Relaxed structures: P42/mnm TiO2(100) on P42/mnm SnO2(101)

2 cells of TiO2(100) on 1 of SnO2(101), with [010] along [010]; the film is strained by +3.6% and −3.1% in the plane and −0.7% along its normal. The learned potential PET-MAD placed the film on the substrate, for up to three pairs of terminations. DFT then relaxed up to 6 Å on each side of the interface, with the rest of the substrate held and the rest of the film rigid, and the same atoms of each slab alone.

The interface (60 O, 14 Sn and 16 Ti atoms), relaxed in r2SCAN+rVV10:
90
Lattice="4.7519 0 0 0 5.7317 0 0 0 50.4" pbc="T T F"
O 0.876 0.989 7.08
O 1.494 3.851 7.079
Sn 2.195 2.227 7.952
Sn 0.182 5.092 7.953
O 3.286 0.513 8.651
O 3.84 3.379 8.653
O 1.455 2.027 9.834
O 0.92 4.892 9.835
Sn 2.407 0.357 10.559
Sn 4.72 3.222 10.56
O 3.825 1.568 11.38
O 3.3 4.433 11.379
O 1.452 0.232 12.408
O 0.923 3.098 12.408
Sn 0 1.436 13.22
Sn 2.376 4.302 13.22
O 3.3 2.64 14.032
O 3.828 5.506 14.032
O 0.923 1.306 15.065
O 1.452 4.172 15.065
Sn 2.376 2.51 15.877
Sn 0 5.376 15.877
O 3.3 0.848 16.689
O 3.828 3.714 16.689
O 1.452 2.38 17.722
O 0.923 5.246 17.722
Sn 2.376 0.718 18.534
Sn 0 3.584 18.534
O 3.828 1.922 19.346
O 3.3 4.788 19.346
O 1.425 0.57 20.349
O 0.945 3.424 20.36
Sn 0.004 1.769 21.183
Sn 2.349 4.688 21.188
O 3.361 3.057 21.956
O 3.754 0.184 22.074
O 0.974 1.577 22.992
O 1.317 4.441 22.968
Sn 2.413 2.826 23.705
Sn 4.742 5.714 23.938
O 3.456 1.399 24.744
O 3.531 4.276 24.747
O 1.45 2.877 25.512
O 1.294 0.001 25.557
Ti 2.365 1.45 26.43
Ti 2.347 4.351 26.359
O 3.348 0.006 27.204
O 3.305 2.872 27.289
O 0.922 1.448 27.779
O 0.922 4.296 27.783
Ti 0.027 0.016 28.683
Ti 4.726 2.89 28.654
O 3.836 1.426 29.582
O 3.836 4.318 29.582
O 1.466 0.008 30.022
O 1.466 2.873 30.036
Ti 2.369 1.437 30.946
Ti 2.369 4.303 30.946
O 3.261 0.008 31.878
O 3.261 2.874 31.878
O 0.883 1.445 32.292
O 0.883 4.311 32.292
Ti 4.744 0.007 33.224
Ti 4.744 2.873 33.224
O 3.856 1.437 34.158
O 3.856 4.303 34.158
O 1.484 0.001 34.567
O 1.484 2.867 34.567
Ti 2.369 1.437 35.502
Ti 2.369 4.303 35.502
O 3.261 0.008 36.435
O 3.261 2.874 36.435
O 0.883 1.445 36.848
O 0.883 4.311 36.848
Ti 4.744 0.007 37.78
Ti 4.744 2.873 37.78
O 3.905 1.443 38.721
O 3.905 4.309 38.721
O 1.527 0.01 39.144
O 1.527 2.876 39.144
Ti 2.335 1.443 40.085
Ti 2.335 4.309 40.085
O 3.359 0.01 40.988
O 3.359 2.876 40.988
O 1.104 1.444 41.489
O 1.104 4.31 41.489
Ti 4.662 0.006 42.292
Ti 4.662 2.872 42.292
O 4.201 1.441 43.323
O 4.201 4.307 43.323

The strained slab of P42/mnm TiO2(100) alone (32 O and 16 Ti atoms), relaxed in r2SCAN+rVV10:
48
Lattice="4.7519 0 0 0 5.7317 0 0 0 32" pbc="T T F"
O 1.839 0.009 7.039
O 1.839 2.874 7.039
Ti 2.293 1.441 8.07
Ti 2.293 4.307 8.07
O 3.476 0.009 8.882
O 3.476 2.875 8.882
O 0.99 1.442 9.378
O 0.99 4.308 9.378
Ti 4.72 0.009 10.278
Ti 4.72 2.874 10.278
O 3.905 1.442 11.221
O 3.905 4.308 11.221
O 1.529 0.009 11.642
O 1.529 2.875 11.642
Ti 2.375 1.439 12.581
Ti 2.375 4.305 12.581
O 3.267 0.009 13.513
O 3.267 2.875 13.513
O 0.889 1.447 13.927
O 0.889 4.312 13.927
Ti 4.75 0.008 14.858
Ti 4.75 2.874 14.858
O 3.862 1.439 15.793
O 3.862 4.305 15.793
O 1.489 0.003 16.202
O 1.489 2.869 16.202
Ti 2.375 1.439 17.137
Ti 2.375 4.305 17.137
O 3.267 0.009 18.07
O 3.267 2.875 18.07
O 0.889 1.447 18.483
O 0.889 4.312 18.483
Ti 4.75 0.008 19.415
Ti 4.75 2.874 19.415
O 3.911 1.445 20.356
O 3.911 4.31 20.356
O 1.533 0.012 20.778
O 1.533 2.878 20.778
Ti 2.341 1.445 21.72
Ti 2.341 4.311 21.72
O 3.365 0.011 22.623
O 3.365 2.877 22.623
O 1.11 1.445 23.124
O 1.11 4.311 23.124
Ti 4.668 0.007 23.927
Ti 4.668 2.873 23.927
O 4.207 1.443 24.958
O 4.207 4.309 24.958
